Relaxed crystal structures

PtF4 (Fdd2), relaxed in r2SCAN:
{"group": "Fdd2", "cell": {"a": 9.288, "b": 9.568, "c": 5.732}, "sites": [["Pt", "8a", 0, 0, 0], ["F", "16b", 0.1181, 0.0857, 0.7766], ["F", "16b", 0.12, 0.0878, 0.2602]]}

Sb2S3 (Fdd2), relaxed in r2SCAN:
{"group": "Fdd2", "cell": {"a": 21.738, "b": 11.678, "c": 4.742}, "sites": [["S", "8a", 0, 0, 0.412], ["Sb", "16b", 0.0415, 0.1446, 0.0825], ["S", "16b", 0.063, 0.2849, 0.4618]]}

Sn2SCl2 (Fdd2), relaxed in r2SCAN:
{"group": "Fdd2", "cell": {"a": 21.35, "b": 13.72, "c": 3.958}, "sites": [["S", "8a", 0, 0, 0.43], ["Sn", "16b", 0.0426, 0.1203, -0.0716], ["Cl", "16b", 0.0655, 0.2907, 0.4404]]}

K2PtH2 (Fddd), relaxed in r2SCAN:
{"group": "Fddd", "origin": 2, "cell": {"a": 6.481, "b": 10.8, "c": 11.501}, "sites": [["K", "16f", 0.125, 0.4181, 0.125], ["Pt", "8a", 0.125, 0.125, 0.125], ["H", "16e", 0.3808, 0.125, 0.125]]}

K2PtH2 (Fdd2), relaxed in r2SCAN:
{"group": "Fdd2", "cell": {"a": 22.343, "b": 8.953, "c": 4.745}, "sites": [["Pt", "8a", 0, 0, 0], ["K", "16b", 0.0637, 0.1762, 0.4922], ["H", "16b", 0.0742, -0.0049, -0.0027]]}

Na2PtH2 (Fdd2), relaxed in r2SCAN:
{"group": "Fdd2", "cell": {"a": 20.851, "b": 8.08, "c": 3.928}, "sites": [["Pt", "8a", 0, 0, 0], ["Na", "16b", 0.0671, 0.1902, 0.4924], ["H", "16b", 0.0793, 1.0014, 0.9961]]}

K2PdH2 (Fdd2), relaxed in r2SCAN:
{"group": "Fdd2", "cell": {"a": 23.186, "b": 8.947, "c": 4.618}, "sites": [["Pd", "8a", 0, 0, 0], ["K", "16b", 0.0661, 0.1784, 0.4907], ["H", "16b", 0.0724, 0.9928, 0.9994]]}

K2PdH2 (Fdd2), relaxed in r2SCAN:
{"group": "Fdd2", "cell": {"a": 12.51, "b": 16.691, "c": 4.426}, "sites": [["Pd", "8a", 0, 0, 0], ["K", "16b", 0.1601, 0.076, 0.5051], ["H", "16b", 0.1307, 0.9769, 0.0028]]}

Rb2PdH2 (Fdd2), relaxed in r2SCAN:
{"group": "Fdd2", "cell": {"a": 23.79, "b": 9.394, "c": 4.9}, "sites": [["Pd", "8a", 0, 0, 0], ["Rb", "16b", 0.0651, 0.1752, 0.4915], ["H", "16b", 0.0706, 0.991, 0.999]]}

K2NiH2 (Fdd2), relaxed in r2SCAN:
{"group": "Fdd2", "cell": {"a": 22.398, "b": 8.79, "c": 4.517}, "sites": [["Ni", "8a", 0, 0, 0], ["K", "16b", 0.0667, 0.1784, 0.4903], ["H", "16b", 0.0691, 0.9943, 0.9986]]}
